Relaxed point defects in CuInHgTe3 (C2221)

Each is one defect in a periodic cell, named by the atoms that it adds and removes. Nearby atoms may have rearranged, and its site needn't be the most stable one. Unless it was free, the lattice is the bulk crystal's, which may come from another functional.

One Cu vacancy (Cu11Hg12In12Te36), relaxed in r2SCAN+rVV10:
71
Lattice="0 0 12.5805 -9.4239 -9.5236 0 0 -19.0471 12.5805" pbc="T T T"
Te -7.96 -12.529 3.28
In -6.295 -7.924 4.693
Hg -3.148 -4.789 4.718
Cu -0.049 -1.44 4.682
Te -1.465 -3.017 6.147
Te -4.609 -12.56 6.152
Te -8.043 -9.514 6.277
Te -1.756 -9.528 6.284
Te -7.748 -15.999 6.421
Te -4.605 -6.485 6.427
Cu -6.293 -17.554 7.866
Hg -3.128 -14.251 7.85
In -6.285 -11.071 7.854
In 0 -11.095 7.863
Cu -3.131 -8.031 7.859
Hg 0 -4.701 7.863
Te -4.819 -16.008 9.298
Te -1.676 -6.475 9.305
Te -7.668 -19.052 9.442
Te -4.514 -9.522 9.429
Te -1.67 -12.57 9.579
Te -7.959 -12.541 9.579
Cu -6.289 -20.549 11.021
In -3.129 -17.447 11.033
Hg -6.276 -14.312 11.008
Cu -9.375 -10.963 11.044
Cu -3.14 -11.016 11.01
In -6.299 -8.003 11.02
In -0.002 -7.959 11.014
Hg -3.141 -4.795 11.045
Hg -0.074 -14.38 11.073
Te -7.75 -22.115 12.449
Te -1.464 -3.005 12.446
Te -4.591 -12.568 12.457
Te -4.894 -19.052 12.579
Te -1.76 -9.523 12.588
Te -8.067 -9.447 12.636
Te -7.745 -16.004 12.722
Te -4.628 -6.482 12.718
Te -1.392 -16.132 12.782
Hg -3.062 -14.306 14.067
In -6.304 -11.051 14.105
Hg -6.362 -23.83 14.24
In -3.12 -20.574 14.201
Cu -6.265 -17.553 14.155
In 0 -11.108 14.153
Cu -3.159 -8.029 14.151
Hg 0 -4.694 14.153
Te -8.032 -25.655 15.524
Te -4.796 -16.005 15.588
Te -1.679 -6.48 15.584
Te -7.664 -19.047 15.718
Te -1.357 -18.97 15.67
Te -4.53 -9.528 15.727
Te -4.833 -22.091 15.849
Te -1.673 -12.591 15.857
Hg -9.35 -23.904 17.233
Cu -6.284 -20.539 17.296
In -9.422 -17.482 17.292
In -3.125 -17.527 17.286
Hg -6.283 -14.319 17.261
Cu -3.135 -11.025 17.285
Te -7.754 -22.094 18.727
Te -4.91 -19.046 18.877
Te -1.462 -16.008 18.99
Cu 0 -17.55 20.443
Hg -6.295 -23.774 20.456
In -3.139 -20.594 20.453
Te -7.962 -25.532 21.897
Te -1.381 -19.037 22.029
Te -4.815 -22.084 22.154
